Relaxed structures: P42/mnm MoO2(100) on I-42d AgInTe2(110)

9 cells of MoO2(100) on 2 of AgInTe2(110), with [001] along [1-11]; the film is strained by +1.3% and −3.8% in the plane and +0.3% along its normal. The learned potential PET-MAD placed the film on the substrate, for up to three pairs of terminations. DFT then relaxed up to 6 Å on each side of the interface, with the rest of the substrate held and the rest of the film rigid, and the same atoms of each slab alone.

The interface (20 Ag, 20 In, 45 Mo, 90 O and 40 Te atoms), relaxed in r2SCAN+rVV10:
215
Lattice="7.8335 0 0 2.9415 14.8837 0 0 0 50.4" pbc="T T F"
Te 6.586 6.55 6.8
Te 4.14 13.991 6.8
Te 3.864 2.847 7.301
Te 9.252 10.289 7.301
In 6.213 4.16 7.999
In 3.767 11.602 7.999
Ag 3.363 0.159 8.052
Ag 8.751 7.601 8.052
Ag 5.668 7.149 9.322
Ag 3.222 14.591 9.322
Te 7.849 2.611 9.63
In 2.587 3.719 9.623
Te 2.865 6.512 9.633
Te 5.403 10.053 9.63
In 7.974 11.161 9.623
Te 8.252 13.954 9.633
In 3.917 0 11.875
Te 3.99 2.807 11.895
Ag 6.611 3.721 11.875
Te 6.661 6.496 11.856
In 1.471 7.442 11.875
Te 9.378 10.248 11.895
Ag 4.165 11.163 11.875
Te 4.215 13.938 11.856
In 0 0 14.172
Te 7.907 2.807 14.152
Ag 2.694 3.721 14.172
Te 2.744 6.496 14.192
In 5.388 7.442 14.172
Te 5.461 10.248 14.152
Ag 8.081 11.163 14.172
Te 8.132 13.938 14.192
Te 3.967 2.775 16.449
Te 9.355 10.217 16.449
Ag 3.917 0 16.469
In 6.611 3.721 16.469
Te 6.684 6.527 16.488
Ag 1.471 7.442 16.469
In 4.165 11.163 16.469
Te 4.238 13.969 16.488
Te 2.767 6.527 18.746
Te 8.155 13.969 18.746
Ag 0 0 18.766
Te 7.884 2.775 18.785
In 2.694 3.721 18.766
Ag 5.388 7.442 18.766
Te 5.438 10.217 18.785
In 8.081 11.163 18.766
Te 6.661 6.496 21.043
Te 4.215 13.938 21.043
In 3.917 0 21.062
Te 3.99 2.807 21.082
Ag 6.611 3.721 21.062
In 1.471 7.442 21.062
Te 9.378 10.248 21.082
Ag 4.165 11.163 21.062
Te 7.907 2.807 23.34
Te 5.461 10.248 23.34
In 0 0 23.359
Ag 2.694 3.721 23.359
Te 2.744 6.496 23.379
In 5.388 7.442 23.359
Ag 8.081 11.163 23.359
Te 8.132 13.938 23.379
Te 9.38 10.029 25.536
Te 6.768 6.521 25.63
Te 4.329 13.962 25.608
Te 3.928 2.686 25.658
In 6.557 3.706 25.678
In 4.12 11.153 25.659
Ag 1.736 7.193 25.915
Ag 7.079 14.698 25.88
In 7.761 11.475 27.248
Ag 7.418 0.202 27.33
Ag 4.893 7.642 27.276
In 2.358 4.164 27.441
Te 7.794 2.853 28.044
Te 5.353 10.3 27.997
Te 8.115 13.923 28.289
Te 2.66 6.654 28.428
O 3.744 0.004 31.139
O 6.36 0.009 31.138
O 1.246 4.822 31.096
O 3.86 4.792 31.095
O 6.466 4.896 31.11
O 3.964 9.8 31.096
O 6.581 9.823 31.099
O 9.187 9.851 31.099
O 4.075 14.794 31.112
Mo 2.556 4.573 32.484
Mo 5.169 4.58 32.484
Mo 7.777 4.583 32.48
Mo 2.663 9.549 32.478
Mo 5.275 9.546 32.479
Mo 7.89 9.552 32.478
Mo 5.382 14.52 32.493
Mo 7.996 14.533 32.495
Mo 10.613 14.522 32.493
O 1.242 3.312 33.242
O 3.851 3.308 33.246
O 6.463 3.313 33.24
O 3.961 8.279 33.236
O 6.572 8.279 33.232
O 9.184 8.279 33.231
O 4.071 13.229 33.224
O 6.681 13.238 33.217
O 9.296 13.239 33.216
O 2.482 0.966 33.732
O 5.097 0.966 33.739
O 7.71 0.971 33.729
O 2.595 5.936 33.694
O 5.203 5.934 33.7
O 7.819 5.934 33.699
O 2.705 10.895 33.702
O 5.316 10.893 33.702
O 7.926 10.897 33.702
Mo 1.187 2.102 34.899
Mo 3.797 2.102 34.901
Mo 6.412 2.101 34.901
Mo 3.907 7.058 34.886
Mo 6.52 7.059 34.886
Mo 9.132 7.057 34.886
Mo 4.018 12.022 34.884
Mo 6.629 12.022 34.884
Mo 9.241 12.022 34.884
O 2.503 3.234 35.91
O 5.115 3.234 35.908
O 7.726 3.235 35.91
O 2.614 8.191 35.902
O 5.225 8.191 35.902
O 7.837 8.191 35.901
O 2.724 13.157 35.898
O 5.335 13.157 35.898
O 7.946 13.158 35.897
O 1.15 0.751 36.229
O 3.76 0.752 36.23
O 6.373 0.752 36.229
O 1.26 5.706 36.217
O 3.871 5.707 36.217
O 6.482 5.707 36.217
O 3.981 10.671 36.218
O 6.593 10.672 36.217
O 9.204 10.672 36.217
Mo 2.555 4.602 37.317
Mo 5.166 4.602 37.317
Mo 7.777 4.602 37.317
Mo 2.665 9.563 37.317
Mo 5.276 9.563 37.317
Mo 7.887 9.563 37.317
Mo 5.386 14.524 37.317
Mo 7.997 14.524 37.317
Mo 10.608 14.524 37.317
O 1.237 3.549 38.461
O 3.849 3.549 38.461
O 6.46 3.549 38.461
O 3.959 8.511 38.461
O 6.57 8.511 38.461
O 9.181 8.511 38.461
O 4.069 13.472 38.461
O 6.68 13.472 38.461
O 9.291 13.472 38.461
O 2.498 1.062 38.691
O 5.109 1.062 38.691
O 7.72 1.062 38.691
O 2.608 6.023 38.691
O 5.219 6.023 38.691
O 7.83 6.023 38.691
O 2.718 10.985 38.691
O 5.329 10.985 38.691
O 7.94 10.985 38.691
Mo 1.2 2.143 39.75
Mo 3.811 2.143 39.75
Mo 6.422 2.143 39.75
Mo 3.921 7.104 39.75
Mo 6.532 7.104 39.75
Mo 9.143 7.104 39.75
Mo 4.031 12.065 39.75
Mo 6.642 12.065 39.75
Mo 9.253 12.065 39.75
O 2.517 3.182 40.967
O 5.128 3.182 40.967
O 7.739 3.182 40.967
O 2.627 8.143 40.967
O 5.238 8.143 40.967
O 7.85 8.143 40.967
O 2.737 13.104 40.967
O 5.348 13.104 40.967
O 7.96 13.104 40.967
O 1.145 0.784 41.274
O 3.756 0.784 41.274
O 6.367 0.784 41.274
O 1.255 5.745 41.274
O 3.866 5.745 41.274
O 6.477 5.745 41.274
O 3.976 10.706 41.274
O 6.587 10.706 41.274
O 9.198 10.706 41.274
Mo 2.551 4.581 42.18
Mo 5.162 4.581 42.18
Mo 7.773 4.581 42.18
Mo 2.661 9.542 42.18
Mo 5.272 9.542 42.18
Mo 7.883 9.542 42.18
Mo 5.382 14.503 42.18
Mo 7.993 14.503 42.18
Mo 10.605 14.503 42.18
O 1.246 4.454 43.562
O 3.857 4.454 43.562
O 6.469 4.454 43.562
O 3.967 9.415 43.562
O 6.579 9.415 43.562
O 9.19 9.415 43.562
O 4.078 14.376 43.562
O 6.689 14.376 43.562
O 9.3 14.376 43.562

The strained slab of P42/mnm MoO2(100) alone (45 Mo and 90 O atoms), relaxed in r2SCAN+rVV10:
135
Lattice="7.8335 0 0 2.9415 14.8837 0 0 0 25.6" pbc="T T F"
O 1.246 4.858 6.585
O 3.858 4.858 6.585
O 6.469 4.858 6.585
O 3.968 9.819 6.585
O 6.579 9.819 6.585
O 9.19 9.819 6.585
O 4.078 14.78 6.585
O 6.689 14.78 6.585
O 9.3 14.78 6.585
Mo 2.557 4.589 7.96
Mo 5.168 4.589 7.96
Mo 7.779 4.589 7.96
Mo 2.667 9.55 7.96
Mo 5.278 9.55 7.96
Mo 7.889 9.55 7.96
Mo 5.388 14.511 7.96
Mo 7.999 14.511 7.96
Mo 10.61 14.511 7.96
O 1.242 3.325 8.727
O 3.853 3.325 8.726
O 6.465 3.325 8.727
O 3.963 8.287 8.727
O 6.575 8.286 8.727
O 9.186 8.287 8.727
O 4.074 13.248 8.727
O 6.685 13.248 8.727
O 9.296 13.248 8.727
O 2.486 0.984 9.174
O 5.097 0.984 9.174
O 7.708 0.984 9.175
O 2.596 5.945 9.174
O 5.207 5.945 9.175
O 7.819 5.945 9.175
O 2.706 10.906 9.175
O 5.317 10.906 9.175
O 7.929 10.906 9.175
Mo 1.188 2.088 10.367
Mo 3.8 2.088 10.367
Mo 6.411 2.088 10.367
Mo 3.91 7.05 10.367
Mo 6.521 7.05 10.367
Mo 9.132 7.05 10.367
Mo 4.02 12.011 10.367
Mo 6.631 12.011 10.367
Mo 9.242 12.011 10.367
O 2.505 3.218 11.385
O 5.116 3.218 11.385
O 7.727 3.218 11.385
O 2.615 8.179 11.385
O 5.226 8.179 11.385
O 7.838 8.179 11.385
O 2.725 13.14 11.385
O 5.336 13.14 11.385
O 7.948 13.14 11.385
O 1.151 0.732 11.693
O 3.762 0.732 11.693
O 6.373 0.732 11.693
O 1.261 5.693 11.693
O 3.872 5.693 11.693
O 6.483 5.693 11.693
O 3.982 10.654 11.693
O 6.593 10.654 11.693
O 9.205 10.654 11.693
Mo 2.555 4.589 12.794
Mo 5.167 4.589 12.794
Mo 7.778 4.589 12.794
Mo 2.666 9.55 12.794
Mo 5.277 9.55 12.794
Mo 7.888 9.55 12.794
Mo 5.387 14.511 12.794
Mo 7.998 14.511 12.794
Mo 10.609 14.511 12.794
O 1.238 3.536 13.937
O 3.85 3.536 13.937
O 6.461 3.536 13.937
O 3.96 8.498 13.937
O 6.571 8.498 13.937
O 9.182 8.498 13.937
O 4.07 13.459 13.937
O 6.681 13.459 13.937
O 9.292 13.459 13.937
O 2.499 1.049 14.168
O 5.11 1.049 14.168
O 7.721 1.049 14.168
O 2.609 6.011 14.168
O 5.22 6.011 14.168
O 7.831 6.011 14.168
O 2.719 10.972 14.168
O 5.33 10.972 14.168
O 7.941 10.972 14.168
Mo 1.201 2.13 15.227
Mo 3.812 2.13 15.227
Mo 6.423 2.13 15.227
Mo 3.922 7.091 15.227
Mo 6.533 7.091 15.227
Mo 9.144 7.091 15.227
Mo 4.032 12.052 15.227
Mo 6.643 12.052 15.227
Mo 9.254 12.052 15.227
O 2.518 3.169 16.444
O 5.129 3.169 16.444
O 7.74 3.169 16.444
O 2.628 8.13 16.444
O 5.239 8.13 16.444
O 7.851 8.13 16.444
O 2.738 13.092 16.444
O 5.349 13.092 16.444
O 7.961 13.092 16.444
O 1.145 0.771 16.751
O 3.757 0.771 16.751
O 6.368 0.771 16.751
O 1.255 5.732 16.751
O 3.867 5.732 16.751
O 6.478 5.732 16.751
O 3.977 10.693 16.751
O 6.588 10.693 16.751
O 9.199 10.693 16.751
Mo 2.552 4.568 17.657
Mo 5.163 4.568 17.657
Mo 7.774 4.568 17.657
Mo 2.662 9.529 17.657
Mo 5.273 9.529 17.657
Mo 7.884 9.529 17.657
Mo 5.383 14.49 17.657
Mo 7.994 14.49 17.657
Mo 10.605 14.49 17.657
O 1.247 4.441 19.039
O 3.858 4.441 19.039
O 6.469 4.441 19.039
O 3.968 9.402 19.039
O 6.58 9.402 19.039
O 9.191 9.402 19.039
O 4.079 14.363 19.039
O 6.69 14.363 19.039
O 9.301 14.363 19.039
